Relaxed surfaces of YRhSi2 (Cmcm)

Miller indices refer to the conventional cell with roughly a = 4.1 Å, b = 17.1 Å, c = 4.0 Å. A slab's termination, or an adsorbate's site, needn't be the most stable one. Unless it was free, the lattice is the bulk crystal's, which may come from another functional.

A (001) slab (6 Rh, 12 Si and 6 Y atoms), relaxed in r2SCAN+rVV10:
24
Lattice="4.1054 0 0 2.0527 8.3174 0 0 0 25.5755" pbc="T T F"
Si 2.053 4.184 7.601
Rh 4.105 5.358 7.552
Y 4.105 1.693 7.834
Si 4.105 7.75 7.769
Si 4.105 4.21 9.6
Rh 2.053 2.942 9.665
Y 2.053 6.558 9.652
Si 2.053 0.606 9.805
Si 2.053 4.138 11.74
Rh 4.105 5.339 11.718
Y 4.105 1.789 11.773
Si 4.105 7.651 11.801
Si 2.053 0.667 13.774
Si 4.105 4.18 13.836
Y 2.053 6.528 13.802
Rh 2.053 2.978 13.857
Si 4.105 7.711 15.77
Y 4.105 1.759 15.923
Rh 4.105 5.376 15.911
Si 2.053 4.107 15.975
Y 2.053 6.624 17.741
Si 2.053 0.567 17.806
Rh 2.053 2.959 18.024
Si 4.105 4.133 17.974

A (131) slab (8 Rh, 16 Si and 8 Y atoms), relaxed in r2SCAN+rVV10 with the first 16 atoms held:
32
Lattice="5.8093 0 0 1.4575 9.3894 0 0 0 24.4674" pbc="T T F"
Rh 2.174 3.072 10.223
Si 3.628 6.916 10.597
Y 5.079 4.136 10.78
Si 3.625 1.317 10.943
Si 0.72 1.333 10.951
Y 6.533 7.904 11.114
Si 2.174 5.124 11.298
Rh 3.628 8.967 11.671
Rh 5.075 1.725 12.796
Si 6.529 5.568 13.17
Y 2.171 2.788 13.353
Si 2.174 9.359 13.516
Si 5.079 9.375 13.524
Y 3.625 6.556 13.687
Si 5.075 3.776 13.871
Rh 6.529 7.62 14.244
Si 3.083 2.49 7.962
Rh 4.784 4.049 8.099
Si 6.404 8.21 8.17
Si 0.76 2.605 8.349
Y 1.944 5.51 8.336
Si 4.897 6.383 8.582
Y 3.428 9.187 8.653
Rh 4.824 1.105 8.88
Rh 2.423 0.197 15.587
Y 5.276 1.504 15.815
Si 3.807 4.309 15.885
Y 0.95 5.182 16.131
Si 2.134 8.087 16.119
Si 2.299 2.482 16.298
Rh 3.92 6.643 16.369
Si 5.621 8.202 16.505

A (110) slab (6 Rh, 12 Si and 6 Y atoms), relaxed in r2SCAN+rVV10:
24
Lattice="4.1102 0 0 0 8.5669 0 0 0 26.4205" pbc="T T F"
Y 1.028 6.795 7.952
Si 3.083 4.556 8.125
Rh 1.028 3.442 8.419
Si 1.028 1.122 8.863
Si 3.083 8.511 9.465
Rh 3.083 6.222 9.927
Si 1.028 4.969 10.203
Y 3.083 2.701 10.738
Y 1.028 7.871 11.684
Si 3.083 5.517 12.205
Rh 1.028 4.336 12.479
Si 1.028 2.087 13.059
Si 3.083 0.864 13.361
Rh 3.083 7.182 13.942
Si 1.028 6.001 14.216
Y 3.083 3.647 14.736
Y 1.028 0.25 15.683
Si 3.083 6.549 16.217
Rh 1.028 5.296 16.493
Si 1.028 3.006 16.956
Si 3.083 1.829 17.557
Rh 3.083 8.076 18.001
Si 1.028 6.962 18.295
Y 3.083 4.723 18.469

A (021) slab (6 Rh, 12 Si and 6 Y atoms), relaxed in r2SCAN+rVV10:
24
Lattice="4.1054 0 0 2.0527 9.2775 0 0 0 26.0593" pbc="T T F"
Y 2.052 2.692 8.016
Si 4.105 9.007 8.503
Si 4.104 4.7 8.781
Rh 4.105 0.751 8.895
Rh 4.107 6.917 9.618
Si 4.104 2.744 10.108
Si 2.054 8 10.23
Y 2.052 4.932 11.038
Y 2.052 0.867 11.369
Si 4.105 7.073 12.005
Si 4.105 3.029 12.449
Rh 2.052 8.132 12.621
Rh 4.106 5.133 13.438
Si 4.106 0.958 13.61
Si 2.054 6.192 14.054
Y 2.053 3.12 14.69
Y 4.107 8.333 15.021
Si 4.104 5.265 15.829
Si 4.106 1.243 15.951
Rh 2.051 6.349 16.442
Rh 4.106 3.236 17.164
Si 2.054 8.565 17.278
Si 2.053 4.258 17.557
Y 2.054 1.295 18.043

A (111) slab (8 Rh, 16 Si and 8 Y atoms), relaxed in r2SCAN+rVV10:
32
Lattice="5.8093 0 0 -1.4506 8.4432 0 0 0 26.7423" pbc="T T F"
Si 3.589 3.61 7.885
Si 3.623 8.38 8.615
Y 2.154 1.068 8.818
Rh 5.176 2.25 8.785
Rh 2.02 4.626 9.177
Y -0.83 5.837 9.56
Si 2.072 6.927 9.633
Si 3.618 3.212 10.44
Si 0.684 3.209 10.461
Si 0.728 7.938 11.404
Y 5.051 0.614 11.555
Rh 2.179 1.804 11.717
Rh 5.049 4.155 12.104
Y 2.159 5.317 12.304
Si -0.757 6.437 12.553
Si 0.704 2.718 13.344
Si 3.634 2.727 13.399
Si 3.645 7.452 14.189
Y 2.179 0.129 14.438
Rh 5.099 1.29 14.638
Rh 2.159 3.642 15.026
Y -0.712 4.831 15.187
Si 2.16 5.951 15.338
Si 0.72 2.234 16.302
Si 3.654 2.236 16.282
Si 0.815 6.962 17.109
Y 3.717 8.052 17.182
Rh 2.318 0.82 17.565
Y 2.184 4.378 17.924
Rh 4.972 3.196 17.957
Si -0.736 5.508 18.127
Si 0.749 1.835 18.858

A (101) slab (16 Rh, 32 Si and 16 Y atoms), relaxed in r2SCAN+rVV10:
64
Lattice="5.8093 0 0 0 16.6347 0 0 0 28.3709" pbc="T T F"
Si 3.656 12.485 7.933
Rh 5.281 11.335 9.03
Rh 2.077 13.657 9.08
Si 2.269 4.197 9.299
Si 5.104 9.031 9.275
Y 2.269 10.099 9.284
Y 5.115 14.837 9.276
Si 2.189 15.964 9.268
Rh 3.806 2.936 10.397
Rh 0.675 5.383 10.407
Si 3.749 0.596 10.502
Si 0.797 7.704 10.513
Si 3.673 12.473 10.54
Y 0.85 1.714 10.579
Y 3.688 6.634 10.578
Si 0.751 12.476 10.592
Si 2.222 4.164 11.862
Si 5.118 4.17 11.864
Rh 2.22 11.282 12.039
Si 2.187 8.959 12.077
Y 5.107 10.114 12.082
Rh 5.08 13.634 12.063
Y 2.212 14.84 12.073
Si 5.084 15.958 12.093
Rh 0.764 2.953 13.329
Si 0.761 0.63 13.45
Y 3.652 1.781 13.376
Rh 3.646 5.346 13.356
Y 0.748 6.534 13.381
Si 3.64 7.669 13.453
Si 0.753 12.474 13.529
Si 3.606 12.477 13.579
Si 2.162 4.161 14.842
Si 5.118 4.158 14.792
Si 5.084 8.966 14.918
Si 2.154 16.005 14.921
Y 2.167 10.101 14.99
Rh 5.078 11.289 15.015
Rh 2.151 13.682 15.042
Y 5.072 14.854 14.995
Si 3.64 0.677 16.278
Y 0.703 1.795 16.298
Rh 3.644 3 16.308
Rh 0.695 5.352 16.332
Y 3.617 6.521 16.289
Si 0.728 7.676 16.294
Si 0.693 12.471 16.509
Si 3.606 12.464 16.507
Si 2.164 4.159 17.778
Si 5.052 4.162 17.831
Y 5.036 10 17.793
Y 2.065 14.921 17.792
Si 2.118 8.931 17.858
Si 4.975 16.039 17.868
Rh 2.24 11.252 17.964
Rh 4.919 13.698 17.974
Si 0.726 0.671 19.103
Y 3.61 1.798 19.095
Y 0.646 6.536 19.087
Si 3.62 7.604 19.095
Si 0.646 12.437 19.071
Rh 0.838 2.978 19.29
Rh 3.443 5.299 19.341
Si 5.069 4.15 20.438
